Relaxed surfaces of Mg3Al2S6 (R3)

Miller indices refer to the conventional cell with roughly a = 6.8 Å, c = 18.7 Å. A slab's termination, or an adsorbate's site, needn't be the most stable one. Unless it was free, the lattice is the bulk crystal's, which may come from another functional.

A (01-12) slab (6 Al, 9 Mg and 18 S atoms), relaxed in r2SCAN+rVV10 with the first 14 atoms held:
33
Lattice="6.8202 0 0 0 7.3486 0 0 0 29.2002" pbc="T T F"
S 0.852 1.01 12.147
S 0 4.577 12.066
Mg 4.501 5.169 12.596
S 3.41 3.377 13.636
S 4.698 7.18 14.004
Mg 1.272 4.197 14.128
Al 0 0.605 14.209
S 1.27 6.389 15.25
S 0 2.528 15.43
Mg 4.458 3.185 15.722
Al 3.41 6.852 15.842
S 3.41 1.412 17.053
S 4.262 5.194 17.134
Mg 1.09 2.004 17.583
S 4.226 3.298 7.445
Mg 5.765 1.594 8.373
S 0.032 6.798 8.363
Mg 5.141 5.247 8.491
S 0.918 2.973 9.118
Al 3.167 3.261 9.445
S 3.404 5.392 10.301
Mg 1.05 6.361 10.541
S 4.529 1.81 10.569
Al 6.603 2.607 11.047
S 0.997 4.316 18.509
Al 3.177 4.792 19.112
Mg 4.422 0.94 19.275
S 0.056 1.08 19.598
S 4.286 3.167 20.145
Al 6.573 3.394 20.285
S 3.308 6.554 20.437
Mg 0.933 6.358 20.723
S 0.294 4.515 22.025

A (01-12) slab (6 Al, 9 Mg and 18 S atoms), relaxed in r2SCAN+rVV10 with the first 14 atoms held:
33
Lattice="6.8202 0 0 0 7.3486 0 0 0 29.3617" pbc="T T F"
S 3.41 1.412 12.147
S 4.262 5.194 12.228
Mg 1.09 2.004 12.677
S 0 0.212 13.717
S 1.288 4.015 14.085
Mg 4.682 1.032 14.208
Al 3.41 4.788 14.29
S 4.68 3.224 15.331
S 3.41 6.712 15.511
Mg 1.047 0.02 15.803
Al 0 3.687 15.923
S 0 5.595 17.134
S 0.852 2.029 17.215
Mg 4.501 6.188 17.664
S 0.245 6.109 7.628
Mg 4.794 5.435 7.96
S 3.501 3.589 8.55
Mg 1.316 4.398 9.136
S 4.367 0.039 9.25
Al 6.674 0.083 9.488
S 0.118 2.318 10.229
Mg 4.531 3.075 10.679
S 1.079 6.13 10.901
Al 3.212 6.794 11.091
S 4.497 0.967 18.869
Al 6.668 1.571 19.277
S 3.394 4.848 19.254
Mg 0.993 5.094 19.343
S 1.081 7.328 20.325
Al 3.356 6.998 20.392
S 6.796 3.353 20.636
Mg 4.827 4.555 21.232
S 4.288 6.557 22.284

A (11-20) slab (6 Al, 9 Mg and 18 S atoms), relaxed in r2SCAN+rVV10 with the first 11 atoms held:
33
Lattice="7.3486 0 0 1.0187 9.974 0 0 0 22.4284" pbc="T T F"
Al 3.769 0.06 10.57
S 5.693 1.281 10.57
S 3.377 4.475 10.57
Al 6.852 6.68 10.57
S 1.412 7.891 10.57
S 5.194 7.972 11.422
Mg 3.185 6.561 11.618
Mg 5.169 3.434 11.661
S 2.206 1.102 11.84
Mg 1.032 9.953 11.842
S 7.18 4.842 11.858
S 0.415 0.266 6.795
S 4.076 2.662 7.024
S 2.501 6.168 7.159
Al 2.191 1.503 7.603
Mg 6.042 1.542 8.006
Al 0.881 5.062 8.05
Mg 2.166 8.382 8.174
Mg 4.157 4.741 8.322
S 6.338 6.144 8.42
S 4.279 9.636 8.462
S 0.743 2.983 8.612
Al 2.697 1.599 14.034
S 4.581 2.944 14.007
Al 0.566 5.11 14.04
S 2.58 6.303 14.005
S 7.614 9.428 14.024
Mg 4.624 5.252 14.742
Mg 6.461 1.645 14.765
S 1.08 3.02 14.815
Mg 2.335 8.627 14.784
S 3.08 0.005 15.451
S 6.626 6.083 15.489

A (10-10) slab (12 Al, 18 Mg and 36 S atoms), relaxed in r2SCAN+rVV10 with the first 22 atoms held:
66
Lattice="6.8202 0 0 0 18.6137 0 0 0 24.6572" pbc="T T F"
S 4.68 14.862 11.098
Mg 4.458 6.205 11.244
Al 0 3.215 11.349
S 0 5.493 11.349
S 0 11.453 11.349
Mg 4.682 12.409 11.325
Al 0 15.569 11.349
S 0 17.83 11.349
S 4.262 8.657 11.36
Mg 4.501 0 11.479
S 4.698 2.452 11.591
S 1.27 2.452 13.067
Mg 1.047 12.409 13.213
Mg 1.272 0 13.293
Al 3.41 3.16 13.318
S 3.41 5.42 13.318
Al 3.41 9.42 13.318
S 3.41 11.698 13.318
S 0.852 14.862 13.329
S 3.41 17.658 13.318
Mg 1.09 6.205 13.448
S 1.288 8.657 13.56
S 0.343 0.171 7.04
S 6.742 4.565 7.121
S 4.313 2.024 7.322
S 4.312 15.28 7.363
Mg 4.844 18.223 7.423
S 0.073 11.813 7.471
Al 6.527 2.319 7.627
Mg 4.414 4.361 7.678
S 4.742 8.683 7.725
Mg 4.827 13.001 7.792
Al 6.522 9.787 8.249
Mg 0.979 5.823 8.99
S 1.286 8.482 9.016
Mg 1.153 0.012 9.301
S 3.313 5.603 9.275
S 3.423 11.652 9.338
Al 3.38 9.307 9.355
Al 3.456 15.655 9.362
S 3.465 17.901 9.424
S 0.98 2.415 9.544
Mg 1.148 12.521 9.552
S 1.279 14.961 9.573
S 4.431 14.917 14.881
S 4.676 8.652 15.064
S 6.744 11.657 15.197
Al 6.568 15.563 15.177
S 4.065 2.385 15.349
Al 0.013 9.398 15.293
S 6.775 17.855 15.313
Mg 4.675 6.136 15.378
Mg 4.517 12.558 15.392
Mg 4.357 18.402 15.364
S 0.14 5.499 15.514
Al 3.081 15.055 16.744
Al 2.633 3.39 16.78
Mg 1.447 6.9 16.932
S 0.826 14.66 16.916
Mg 1.375 12.049 17.1
Mg 1.451 18.578 17.143
S 3.334 5.435 17.315
S 0.996 9.243 17.276
S 3.422 17.227 17.369
S 3.568 12.923 17.584
S 1.238 2.201 17.866

A (11-23) slab (8 Al, 12 Mg and 24 S atoms), relaxed in r2SCAN+rVV10 with the first 17 atoms held:
44
Lattice="7.3486 0 0 3.1649 11.3811 0 0 0 26.1145" pbc="T T F"
S 2.206 7.572 10.961
S 8.359 4.057 11.344
S 10.345 11.167 11.328
S 3.377 1.105 11.562
S 4.577 4.858 11.644
S 5.693 8.635 11.679
Mg 4.197 2.811 12.94
Mg 6.35 10.63 12.978
Mg 5.169 6.711 13.137
Al 6.852 0.138 13.544
Al 7.953 3.919 13.571
S 6.389 2.321 13.95
S 7.18 5.916 14.316
S 8.359 10.187 14.332
S 3.377 7.235 14.55
S 4.577 10.989 14.633
S 2.528 3.384 14.668
S 2.197 1.698 7.75
Mg 8.213 3.931 8.15
S 3.095 4.968 8.418
S 6.965 5.997 8.392
S 3.98 9.562 8.424
Al 3.861 2.924 8.511
S 7.633 10.202 8.557
Al 5.605 10.959 8.551
S 5.956 2.442 8.795
Mg 7.38 8.019 9.745
Mg 6.294 4.596 10.13
Mg 5.237 0.439 10.181
Al 2.656 5.443 10.634
Al 3.761 9.162 10.613
Mg 4.043 8.963 15.999
Mg 3.152 5.433 16.111
Mg 2.201 1.424 16.259
Al 6.831 6.341 16.549
Al 7.921 9.968 16.571
S 6.271 8.491 16.882
S 4.228 0.633 17.301
S 5.236 4.961 17.322
S 8.669 5.764 17.668
S 9.764 9.434 17.708
Mg 7.249 3.893 17.999
Mg 6.459 0.387 18.066
S 0.906 1.822 18.259
